Relaxed structures from a DFT study of the aqueous half-reaction [SnF(OH)3(H2O)2] + 2 e⁻ ⇌ [SnF(OH)3]²⁻ + 2 H2O

They can include metastable forms and fragments. Learned potentials proposed many of the starting structures.

A dissolved species (1 F, 3 H, 3 O and 1 Sn atoms, charge -2, singlet), relaxed in B3LYP-D4 in a continuum of water:
8
pbc="F F F"
Sn 0.595 -0.571 0.301
F 0.979 -0.594 -2.069
O -1.382 -0.821 -0.489
O 0.692 1.516 -0.177
O -0.495 0.151 2.111
H 0.935 1.509 -1.117
H -1.222 -0.909 -1.442
H -0.102 -0.281 2.884

A dissolved species (1 F, 3 H, 3 O and 1 Sn atoms, charge -2, singlet), relaxed in B3LYP-D4 in a continuum of water:
8
pbc="F F F"
Sn 0.724 -0.552 0.13
F 1.106 -0.976 -2.145
O -1.235 -1.081 -0.554
O 0.616 1.468 -0.606
O -0.477 0.236 1.883
H 0.25 2.002 0.116
H -1.09 -1.322 -1.482
H 0.105 0.225 2.658

A dissolved species (1 F, 3 H, 3 O and 1 Sn atoms, charge -2, singlet), relaxed in B3LYP-D4 in a continuum of water:
8
pbc="F F F"
Sn 0.732 0.705 -0.1
F 0.288 2.136 -1.836
O 0.328 -1.081 1.309
O 0.243 -0.744 -1.607
O -1.315 1.155 0.365
H -1.555 0.566 1.096
H 0.201 -1.597 -1.147
H 1.078 -1.14 1.92

A dissolved species (1 F, 3 H, 3 O and 1 Sn atoms, charge -2, singlet), relaxed in B3LYP-D4 in a continuum of water:
8
pbc="F F F"
Sn -0.156 -0.24 0.826
F 1.477 1.496 1.09
O 1.348 -0.819 -0.586
O -1.465 -1.548 -0.426
O -0.941 1.326 -0.412
H -1.999 -2.09 0.174
H -0.329 2.061 -0.245
H 2.064 -0.185 -0.42
